Relaxed structures: RbTcF6

Biaxial strain was applied to RbTcF6 in the (110) plane. Positive strain is tensile. Indices refer to the conventional cell of the ordered crystal (Fm-3m). The atoms and the rest of the lattice relaxed, so that the only stress is the imposed one.

RbTcF6 (Fm-3m), relaxed in BEEF-vdW (VASP):
{"group": "Fm-3m", "cell": {"a": 9.49}, "sites": [["F", "24e", 0, 0, 0.2999], ["Rb", "4a", 0, 0, 0], ["Tc", "4b", 0, 0, 0.5]]}

RbTcF6 (Fm-3m), relaxed in LDA (Quantum ESPRESSO):
{"group": "Fm-3m", "cell": {"a": 9.08}, "sites": [["F", "24e", 0, 0, 0.295], ["Rb", "4a", 0, 0, 0], ["Tc", "4b", 0, 0, 0.5]]}

RbTcF6 (Fm-3m), relaxed in r2SCAN+rVV10 (our DFT code):
{"group": "Fm-3m", "cell": {"a": 9.286}, "sites": [["F", "24e", 0, 0, 0.2983], ["Rb", "4a", 0, 0, 0], ["Tc", "4b", 0, 0, 0.5]]}

RbTcF6 (Fm-3m), relaxed in WC (SIESTA):
{"group": "Fm-3m", "cell": {"a": 9.298}, "sites": [["F", "24e", 0, 0, 0.2977], ["Rb", "4a", 0, 0, 0], ["Tc", "4b", 0, 0, 0.5]]}

RbTcF6 (Fm-3m), +1% biaxial strain in the (110) plane, relaxed in r2SCAN (our DFT code):
{"group": "Immm", "cell": {"a": 6.545, "b": 6.681, "c": 9.448}, "sites": [["F", "4i", 0, 0, 0.3015], ["F", "8n", 0.2025, 0.1986, 0.5], ["Rb", "2a", 0, 0, 0], ["Tc", "2c", 0, 0, 0.5]]}

RbTcF6 (Fm-3m), +1% biaxial strain in the (110) plane, relaxed in PBEsol (our DFT code):
{"group": "Immm", "cell": {"a": 6.528, "b": 6.661, "c": 9.42}, "sites": [["F", "4i", 0, 0, 0.301], ["F", "8n", 0.2029, 0.1991, 0.5], ["Rb", "2a", 0, 0, 0], ["Tc", "2c", 0, 0, 0.5]]}

RbTcF6 (Fm-3m), +1% biaxial strain in the (110) plane, relaxed in BEEF-vdW (VASP):
{"group": "Immm", "cell": {"a": 6.641, "b": 6.776, "c": 9.583}, "sites": [["F", "4i", 0, 0, 0.3017], ["F", "8n", 0.2021, 0.1983, 0.5], ["Rb", "2a", 0, 0, 0], ["Tc", "2c", 0, 0, 0.5]]}

RbTcF6 (Fm-3m), +1% biaxial strain in the (110) plane, relaxed in WC (SIESTA):
{"group": "Immm", "cell": {"a": 6.504, "b": 6.642, "c": 9.393}, "sites": [["F", "4i", 0, 0, 0.2997], ["F", "8n", 0.2044, 0.2004, 0.5], ["Rb", "2a", 0, 0, 0], ["Tc", "2c", 0, 0, 0.5]]}

RbTcF6 (Fm-3m), +2% biaxial strain in the (110) plane, relaxed in r2SCAN (our DFT code):
{"group": "Immm", "cell": {"a": 6.474, "b": 6.747, "c": 9.542}, "sites": [["F", "4i", 0, 0, 0.3035], ["F", "8n", 0.2046, 0.1968, 0.5], ["Rb", "2a", 0, 0, 0], ["Tc", "2c", 0, 0, 0.5]]}

RbTcF6 (Fm-3m), +2% biaxial strain in the (110) plane, relaxed in PBEsol (our DFT code):
{"group": "Immm", "cell": {"a": 6.459, "b": 6.727, "c": 9.514}, "sites": [["F", "4i", 0, 0, 0.3029], ["F", "8n", 0.205, 0.1974, 0.5], ["Rb", "2a", 0, 0, 0], ["Tc", "2c", 0, 0, 0.5]]}

RbTcF6 (Fm-3m), +2% biaxial strain in the (110) plane, relaxed in BEEF-vdW (VASP):
{"group": "Immm", "cell": {"a": 6.569, "b": 6.844, "c": 9.678}, "sites": [["F", "4i", 0, 0, 0.3036], ["F", "8n", 0.2043, 0.1965, 0.5], ["Rb", "2a", 0, 0, 0], ["Tc", "2c", 0, 0, 0.5]]}

RbTcF6 (Fm-3m), +2% biaxial strain in the (110) plane, relaxed in WC (SIESTA):
{"group": "Immm", "cell": {"a": 6.429, "b": 6.708, "c": 9.486}, "sites": [["F", "4i", 0, 0, 0.3016], ["F", "8n", 0.2067, 0.1987, 0.5], ["Rb", "2a", 0, 0, 0], ["Tc", "2c", 0, 0, 0.5]]}

RbTcF6 (Fm-3m), +3% biaxial strain in the (110) plane, relaxed in r2SCAN (our DFT code) (doubtful):
{"group": "Immm", "cell": {"a": 6.402, "b": 6.813, "c": 9.635}, "sites": [["F", "4i", 0, 0, 0.3054], ["F", "8n", 0.2068, 0.1951, 0.5], ["Rb", "2a", 0, 0, 0], ["Tc", "2c", 0, 0, 0.5]]}

RbTcF6 (Fm-3m), +3% biaxial strain in the (110) plane, relaxed in PBEsol (our DFT code):
{"group": "Immm", "cell": {"a": 6.39, "b": 6.793, "c": 9.607}, "sites": [["F", "4i", 0, 0, 0.3049], ["F", "8n", 0.2071, 0.1957, 0.5], ["Rb", "2a", 0, 0, 0], ["Tc", "2c", 0, 0, 0.5]]}

RbTcF6 (Fm-3m), +3% biaxial strain in the (110) plane, relaxed in BEEF-vdW (VASP):
{"group": "Immm", "cell": {"a": 6.497, "b": 6.911, "c": 9.773}, "sites": [["F", "4i", 0, 0, 0.3054], ["F", "8n", 0.2064, 0.1947, 0.5], ["Rb", "2a", 0, 0, 0], ["Tc", "2c", 0, 0, 0.5]]}

RbTcF6 (Fm-3m), +3% biaxial strain in the (110) plane, relaxed in LDA (Quantum ESPRESSO):
{"group": "Immm", "cell": {"a": 6.21, "b": 6.614, "c": 9.353}, "sites": [["F", "4i", 0, 0, 0.3007], ["F", "8n", 0.2117, 0.1994, 0.5], ["Rb", "2a", 0, 0, 0], ["Tc", "2c", 0, 0, 0.5]]}

RbTcF6 (Fm-3m), +3% biaxial strain in the (110) plane, relaxed in r2SCAN+rVV10 (our DFT code):
{"group": "Immm", "cell": {"a": 6.35, "b": 6.763, "c": 9.565}, "sites": [["F", "4i", 0, 0, 0.304], ["F", "8n", 0.2084, 0.1963, 0.5], ["Rb", "2a", 0, 0, 0], ["Tc", "2c", 0, 0, 0.5]]}

RbTcF6 (Fm-3m), +3% biaxial strain in the (110) plane, relaxed in WC (SIESTA):
{"group": "Immm", "cell": {"a": 6.353, "b": 6.773, "c": 9.579}, "sites": [["F", "4i", 0, 0, 0.3035], ["F", "8n", 0.2091, 0.1969, 0.5], ["Rb", "2a", 0, 0, 0], ["Tc", "2c", 0, 0, 0.5]]}

RbTcF6 (Fm-3m), +3% biaxial strain in the (110) plane, other dimensions held, relaxed in r2SCAN (our DFT code):
{"group": "Immm", "cell": {"a": 6.615, "b": 6.813, "c": 9.635}, "sites": [["F", "4i", 0, 0, 0.3052], ["F", "8n", 0.2005, 0.1951, 0.5], ["Rb", "2a", 0, 0, 0], ["Tc", "2c", 0, 0, 0.5]]}

RbTcF6 (Fm-3m), +3% biaxial strain in the (110) plane, other dimensions held, relaxed in PBEsol (our DFT code):
{"group": "Immm", "cell": {"a": 6.595, "b": 6.793, "c": 9.607}, "sites": [["F", "4i", 0, 0, 0.3047], ["F", "8n", 0.201, 0.1956, 0.5], ["Rb", "2a", 0, 0, 0], ["Tc", "2c", 0, 0, 0.5]]}

RbTcF6 (Fm-3m), +3% biaxial strain in the (110) plane, other dimensions held, relaxed in BEEF-vdW (VASP):
{"group": "Immm", "cell": {"a": 6.709, "b": 6.911, "c": 9.773}, "sites": [["F", "4i", 0, 0, 0.3053], ["F", "8n", 0.2003, 0.1948, 0.5], ["Rb", "2a", 0, 0, 0], ["Tc", "2c", 0, 0, 0.5]]}

RbTcF6 (Fm-3m), +3% biaxial strain in the (110) plane, other dimensions held, relaxed in WC (SIESTA):
{"group": "Immm", "cell": {"a": 6.576, "b": 6.773, "c": 9.579}, "sites": [["F", "4i", 0, 0, 0.3033], ["F", "8n", 0.2024, 0.197, 0.5], ["Rb", "2a", 0, 0, 0], ["Tc", "2c", 0, 0, 0.5]]}
